Relaxed surfaces of TbFeSi (P4/nmm)

Miller indices refer to the conventional cell with roughly a = 4.0 Å, c = 6.8 Å. A slab's termination, or an adsorbate's site, needn't be the most stable one. Unless it was free, the lattice is the bulk crystal's, which may come from another functional.

A (001) slab (8 Fe, 8 Si and 8 Tb atoms), relaxed in r2SCAN:
24
Lattice="5.721 0 0 0 5.8039 0 0 0 26.2307" pbc="T T F"
Tb 1.43 1.451 7.785
Tb 4.291 4.353 7.785
Si 4.291 1.451 8.548
Si 1.43 4.353 8.548
Fe 0 0 9.814
Fe 2.861 0 9.814
Fe 0 2.902 9.814
Fe 2.861 2.902 9.814
Si 1.43 1.451 11.102
Si 4.291 4.353 11.102
Tb 4.291 1.451 11.951
Tb 1.43 4.353 11.951
Tb 1.43 1.451 14.28
Tb 4.291 4.353 14.28
Si 4.291 1.451 15.128
Si 1.43 4.353 15.128
Fe 0 0 16.417
Fe 2.861 0 16.417
Fe 0 2.902 16.417
Fe 2.861 2.902 16.417
Si 1.43 1.451 17.683
Si 4.291 4.353 17.683
Tb 4.291 1.451 18.445
Tb 1.43 4.353 18.445
